Relaxed surfaces of CdS (F-43m)

Miller indices refer to the conventional cell with roughly a = 5.8 Å. A slab's termination, or an adsorbate's site, needn't be the most stable one. Unless it was free, the lattice is the bulk crystal's, which may come from another functional.

A (110) slab (11 Cd and 11 S atoms), relaxed in r2SCAN+rVV10 with the first 6 atoms held:
22
Lattice="4.1373 0 0 0 5.851 0 0 0 35.0666" pbc="T T F"
Cd 0 0 15.465
S 2.069 1.463 15.465
Cd 2.069 2.926 17.533
S 0 4.388 17.533
Cd 0 0 19.602
S 2.069 1.463 19.602
S 2.069 1.56 7.023
Cd 0 0.389 7.652
Cd 2.069 2.909 9.144
S 0 4.375 9.296
S 2.069 1.472 11.283
Cd 0 5.849 11.377
Cd 2.069 2.902 13.372
S 0 4.37 13.413
Cd 2.069 2.902 21.694
S 0 4.37 21.653
Cd 0 5.849 23.69
S 2.069 1.472 23.783
S 0 4.375 25.771
Cd 2.069 2.909 25.923
Cd 0 0.389 27.415
S 2.069 1.56 28.043
